Relaxed structures: P63mc CdBr2(0001) [4H polytype] on P63/mmc TlInS2(0001)

2 cells of CdBr2(0001) on 2 of TlInS2(0001), with [11-20] along [2-1-10]; the film is strained by −3.7% and −3.7% in the plane and +3.6% along its normal. The learned potential PET-MAD placed the film on the substrate, for up to three pairs of terminations. DFT then relaxed up to 6 Å on each side of the interface, with the rest of the substrate held and the rest of the film rigid, and the same atoms of each slab alone.

The interface (16 Br, 8 Cd, 6 In, 12 S and 6 Tl atoms), relaxed in r2SCAN+rVV10:
48
Lattice="-1.9211 3.3274 0 -5.7632 -3.3274 0 0 0 60.48" pbc="T T F"
Tl -3.81 -2.198 6.532
S -5.748 -1.098 8.47
S -1.937 -1.115 8.508
In -3.823 0.012 9.928
In -0.019 -0.008 9.929
S -3.865 -2.229 11.369
S -1.905 1.121 11.373
Tl -5.763 -1.109 13.646
Tl -1.921 -1.109 13.646
S -3.842 -2.218 15.919
S -1.921 1.109 15.919
In -3.842 0 17.362
In 0 0 17.362
S -5.763 -1.109 18.806
S -1.921 -1.109 18.806
Tl -3.842 -2.218 21.079
Tl -1.921 1.109 21.079
S -5.75 -1.093 23.344
S -1.938 -1.11 23.336
In -3.83 0.017 24.774
In -0.019 -0.002 24.797
S -3.853 -2.212 26.246
S -1.919 1.12 26.212
Tl -5.805 -1.116 28.132
Br -3.932 -2.204 31.237
Br -2.037 1.113 31.212
Cd -0.111 0.008 32.847
Cd -3.943 0.011 32.884
Br -5.88 -1.104 34.49
Br -2.021 -1.095 34.508
Br -3.966 -2.199 37.707
Br -2.045 1.129 37.707
Cd -5.888 -1.088 39.346
Cd -2.045 -1.088 39.346
Br -3.966 0.02 40.99
Br -0.124 0.02 40.99
Br -3.968 -2.191 44.239
Br -2.046 1.136 44.239
Cd -3.967 0.025 45.883
Cd -0.125 0.025 45.883
Br -5.889 -1.083 47.527
Br -2.047 -1.083 47.527
Br -3.964 -2.195 50.736
Br -2.043 1.132 50.736
Cd -5.885 -1.085 52.368
Cd -2.043 -1.085 52.368
Br -3.963 0.024 54.004
Br -0.121 0.024 54.004

The strained slab of P63mc CdBr2(0001) [4H polytype] alone (16 Br and 8 Cd atoms), relaxed in r2SCAN+rVV10:
24
Lattice="-1.9211 3.3274 0 -5.7632 -3.3274 0 0 0 35.84" pbc="T T F"
Br -4.002 -2.188 6.528
Br -2.079 1.139 6.527
Cd -4 0.03 8.166
Cd -0.158 0.03 8.167
Br -5.922 -1.079 9.801
Br -2.08 -1.08 9.799
Br -4.001 -2.186 13.016
Br -2.08 1.141 13.016
Cd -5.922 -1.076 14.655
Cd -2.08 -1.076 14.655
Br -4.001 0.032 16.299
Br -0.159 0.032 16.299
Br -4.002 -2.179 19.548
Br -2.081 1.149 19.548
Cd -4.002 0.038 21.192
Cd -0.159 0.038 21.192
Br -5.924 -1.07 22.836
Br -2.081 -1.07 22.836
Br -3.999 -2.183 26.045
Br -2.078 1.144 26.045
Cd -5.92 -1.072 27.677
Cd -2.078 -1.072 27.677
Br -3.998 0.036 29.313
Br -0.155 0.036 29.313
